Relaxed structures: Fm-3m Pt(110) on Pm-3m TaIr3(110)

6 cells of Pt(110) on 3 of TaIr3(110), with [1-11] along [1-11]; the film is strained by −1.3% and −1.3% in the plane and +2.3% along its normal. The learned potential PET-MAD placed the film on the substrate, for up to three pairs of terminations. DFT then relaxed up to 6 Å on each side of the interface, with the rest of the substrate held and the rest of the film rigid, and the same atoms of each slab alone.

The interface (Ir45Pt54Ta15), relaxed in r2SCAN+rVV10:
114
Lattice="3.886 5.4956 0 -7.772 5.4956 0 0 0 38.4" pbc="T T F"
Ir -5.826 4.144 6.51
Ir -1.94 4.144 6.51
Ir 1.946 4.144 6.51
Ir -5.829 6.852 6.512
Ir -1.943 6.852 6.512
Ir 1.943 6.852 6.512
Ta 0.001 0.003 7.685
Ta -3.885 5.498 7.685
Ta 0.001 5.498 7.685
Ir -3.883 2.749 7.795
Ir 0.003 2.749 7.795
Ir -3.883 8.245 7.795
Ir -1.941 1.372 9.151
Ir -1.944 4.121 9.152
Ir 1.942 4.121 9.152
Ir -5.827 6.868 9.151
Ir -1.941 6.868 9.151
Ir -1.944 9.617 9.152
Ir 0 0.001 10.51
Ta -3.887 2.749 10.494
Ta -0.001 2.749 10.494
Ir -3.886 5.496 10.51
Ir 0 5.496 10.51
Ta -3.887 8.245 10.494
Ir -1.943 1.374 11.887
Ir -5.829 4.122 11.887
Ir -1.943 4.122 11.887
Ir 1.943 4.122 11.887
Ir -5.829 6.87 11.887
Ir -1.943 6.869 11.887
Ta 0 0 13.261
Ir -3.886 2.748 13.261
Ir 0 2.748 13.261
Ta -3.886 5.496 13.261
Ta 0 5.496 13.261
Ir -3.886 8.243 13.261
Ir -1.937 1.376 14.648
Ir -1.942 4.121 14.633
Ir 1.946 4.119 14.646
Ir -5.831 6.87 14.646
Ir -1.946 6.869 14.623
Ir -1.946 9.615 14.647
Ta 0.001 2.751 16.022
Ir -7.767 5.493 16.015
Ir -3.893 5.492 16
Ir 0.003 5.496 15.992
Ta -3.89 8.237 16.025
Ta 0.001 8.24 16.026
Ir -1.943 6.867 17.328
Ir -1.927 1.367 17.385
Ir -1.952 4.133 17.358
Ir 1.958 4.121 17.371
Ir -5.843 6.864 17.393
Ir -1.951 9.61 17.387
Ir -3.88 2.746 18.697
Ir 0.003 2.766 18.686
Ta 0.017 5.489 18.725
Ir -3.896 8.232 18.703
Ta -3.925 5.491 18.772
Ta -3.876 10.965 18.844
Pt -1.964 6.87 19.992
Pt -1.839 1.419 20.137
Pt -1.929 4.112 20.056
Pt 1.939 4.104 20.121
Pt -5.901 6.914 20.148
Pt -1.944 9.579 20.155
Pt 0.089 5.612 21.338
Pt -3.958 5.62 21.41
Pt -3.907 10.824 21.61
Pt -3.556 2.776 22.015
Pt -0.836 3.218 22.302
Pt -2.137 7.265 22.491
Pt -6.439 7.366 22.775
Pt -5.651 4.324 23.073
Pt -4.259 8.656 23.247
Pt 2.064 6.446 23.31
Pt -2.995 4.81 23.689
Pt -0.466 5.553 23.784
Pt 1.59 4.18 24.807
Pt -5.019 6.268 24.825
Pt -3.67 10.826 24.764
Pt -1.025 3.226 24.943
Pt 0.196 7.975 24.871
Pt -2.417 7.136 25.03
Pt 0.864 2.006 26.348
Pt -3.022 4.754 26.348
Pt -0.432 5.67 26.348
Pt 2.159 6.586 26.348
Pt -4.318 8.418 26.348
Pt -1.727 9.334 26.348
Pt -1.079 3.381 27.745
Pt 1.512 4.296 27.745
Pt -4.965 6.128 27.745
Pt -2.374 7.044 27.745
Pt 0.216 7.96 27.745
Pt -3.67 10.708 27.745
Pt 0.865 2.007 29.168
Pt -3.021 4.755 29.168
Pt -0.43 5.671 29.168
Pt 2.16 6.587 29.168
Pt -4.316 8.419 29.168
Pt -1.726 9.335 29.168
Pt -1.076 3.379 30.67
Pt 1.514 4.295 30.67
Pt -4.962 6.127 30.67
Pt -2.372 7.043 30.67
Pt 0.219 7.959 30.67
Pt -3.667 10.706 30.67
Pt 0.868 2.005 31.901
Pt -3.019 4.753 31.901
Pt -0.428 5.669 31.901
Pt 2.163 6.585 31.901
Pt -4.314 8.417 31.901
Pt -1.723 9.333 31.901

The strained slab of Fm-3m Pt(110) alone (Pt54), relaxed in r2SCAN+rVV10:
54
Lattice="3.886 5.4956 0 -7.772 5.4956 0 0 0 25.6" pbc="T T F"
Pt 0.843 2 7.281
Pt -3.043 4.747 7.281
Pt -0.453 5.663 7.281
Pt 2.138 6.579 7.281
Pt -4.339 8.411 7.281
Pt -1.748 9.327 7.281
Pt -1.101 3.374 8.498
Pt 1.49 4.289 8.498
Pt -4.987 6.121 8.498
Pt -2.396 7.037 8.498
Pt 0.195 7.953 8.498
Pt -3.691 10.701 8.498
Pt 0.842 2 10.012
Pt -3.044 4.747 10.012
Pt -0.453 5.663 10.012
Pt 2.137 6.579 10.012
Pt -4.339 8.411 10.012
Pt -1.749 9.327 10.012
Pt -1.101 3.374 11.38
Pt 1.489 4.289 11.38
Pt -4.987 6.121 11.38
Pt -2.397 7.037 11.38
Pt 0.194 7.953 11.38
Pt -3.692 10.701 11.38
Pt 0.842 2 12.807
Pt -3.044 4.748 12.807
Pt -0.454 5.664 12.807
Pt 2.137 6.58 12.807
Pt -4.34 8.411 12.807
Pt -1.749 9.327 12.807
Pt -1.101 3.374 14.204
Pt 1.49 4.29 14.204
Pt -4.987 6.122 14.204
Pt -2.396 7.038 14.204
Pt 0.195 7.954 14.204
Pt -3.691 10.702 14.204
Pt 0.843 2.001 15.627
Pt -3.043 4.749 15.627
Pt -0.452 5.665 15.627
Pt 2.139 6.581 15.627
Pt -4.338 8.412 15.627
Pt -1.747 9.328 15.627
Pt -1.098 3.373 17.129
Pt 1.492 4.289 17.129
Pt -4.984 6.121 17.129
Pt -2.394 7.037 17.129
Pt 0.197 7.953 17.129
Pt -3.689 10.7 17.129
Pt 0.846 1.999 18.36
Pt -3.04 4.747 18.36
Pt -0.45 5.663 18.36
Pt 2.141 6.579 18.36
Pt -4.336 8.411 18.36
Pt -1.745 9.327 18.36

The interface (Ir45Pt54Ta15), relaxed in r2SCAN+rVV10:
114
Lattice="3.886 5.4956 0 -7.772 5.4956 0 0 0 38.4" pbc="T T F"
Ta 0.001 2.75 6.529
Ta -3.885 2.75 6.529
Ir -3.886 5.491 6.503
Ir 0 5.491 6.503
Ta -3.885 8.246 6.529
Ir -3.886 10.986 6.503
Ir -1.944 1.389 7.681
Ir -1.943 4.103 7.683
Ir 1.943 4.103 7.683
Ir -5.83 6.885 7.681
Ir -1.944 6.885 7.681
Ir -1.943 9.598 7.683
Ir -0.001 2.747 9.119
Ta -3.888 5.496 9.119
Ta -0.002 5.496 9.119
Ta 3.884 5.496 9.119
Ir -3.887 8.242 9.119
Ir -0.001 8.242 9.119
Ir -1.943 1.373 10.502
Ir -1.943 4.12 10.504
Ir 1.943 4.12 10.504
Ir -5.829 6.869 10.502
Ir -1.943 6.869 10.502
Ir -1.943 9.616 10.504
Ir 0 0 11.883
Ta -3.886 2.748 11.883
Ta 0 2.748 11.883
Ir -3.886 5.496 11.883
Ir 0 5.496 11.883
Ta -3.886 8.243 11.883
Ir -1.943 1.374 13.257
Ir -5.829 4.122 13.257
Ir -1.943 4.122 13.257
Ir 1.943 4.122 13.257
Ir -5.829 6.87 13.257
Ir -1.943 6.869 13.257
Ir -3.882 2.747 14.604
Ir 0.003 2.751 14.646
Ir -3.895 8.244 14.632
Ta -7.771 5.495 14.66
Ta -3.892 5.494 14.66
Ta 0.003 5.495 14.659
Ir -1.948 6.862 15.945
Ir -1.929 1.373 15.974
Ir -1.945 4.112 15.992
Ir 1.943 4.123 16
Ir -5.838 6.882 16.005
Ir -1.952 9.611 15.956
Ir -3.897 5.492 17.323
Ir -0.033 5.473 17.338
Ta -3.873 2.743 17.396
Ir -7.729 5.502 17.354
Ta -0.002 2.757 17.539
Ta -3.916 8.236 17.484
Ir 1.914 6.817 18.63
Ir -1.955 6.864 18.596
Ir -1.906 9.576 18.614
Ir -1.997 4.142 18.735
Ir 1.967 4.242 18.676
Ir -5.789 6.842 18.758
Pt -0.027 8.016 20.038
Pt -3.779 9.428 20.487
Pt -1.142 2.602 20.686
Pt 1.429 2.949 20.769
Pt -5.123 5.162 20.808
Pt -2.407 5.927 20.849
Pt 1.794 5.659 21.037
Pt 0.509 0.788 21.973
Pt -0.423 4.689 22.082
Pt -4.357 7.332 22.13
Pt -1.761 8.258 22.076
Pt -3.088 3.748 22.216
Pt 0.238 6.885 23.394
Pt -3.789 9.644 23.448
Pt -1.128 2.291 23.463
Pt 1.44 3.233 23.461
Pt -5.077 5.089 23.527
Pt -2.402 6.029 23.563
Pt 2.098 5.528 24.807
Pt -3.057 3.686 24.916
Pt -0.463 4.629 24.885
Pt -6.991 6.434 24.874
Pt -4.397 7.383 24.916
Pt -1.77 8.291 24.904
Pt -1.137 2.327 26.314
Pt 1.453 3.243 26.314
Pt -5.024 5.075 26.314
Pt -2.433 5.991 26.314
Pt 0.158 6.907 26.314
Pt -3.728 9.655 26.314
Pt -3.08 3.702 27.711
Pt -0.489 4.618 27.711
Pt 2.101 5.534 27.711
Pt -6.966 6.45 27.711
Pt -4.375 7.366 27.711
Pt -1.785 8.282 27.711
Pt -1.136 2.328 29.134
Pt 1.455 3.244 29.134
Pt -5.022 5.076 29.134
Pt -2.431 5.992 29.134
Pt 0.159 6.908 29.134
Pt -3.727 9.656 29.134
Pt -3.078 3.7 30.636
Pt -0.487 4.616 30.636
Pt 2.104 5.532 30.636
Pt -6.964 6.448 30.636
Pt -4.373 7.364 30.636
Pt -1.782 8.28 30.636
Pt -1.134 2.327 31.867
Pt 1.457 3.243 31.867
Pt -5.02 5.074 31.867
Pt -2.429 5.99 31.867
Pt 0.162 6.906 31.867
Pt -3.724 9.654 31.867
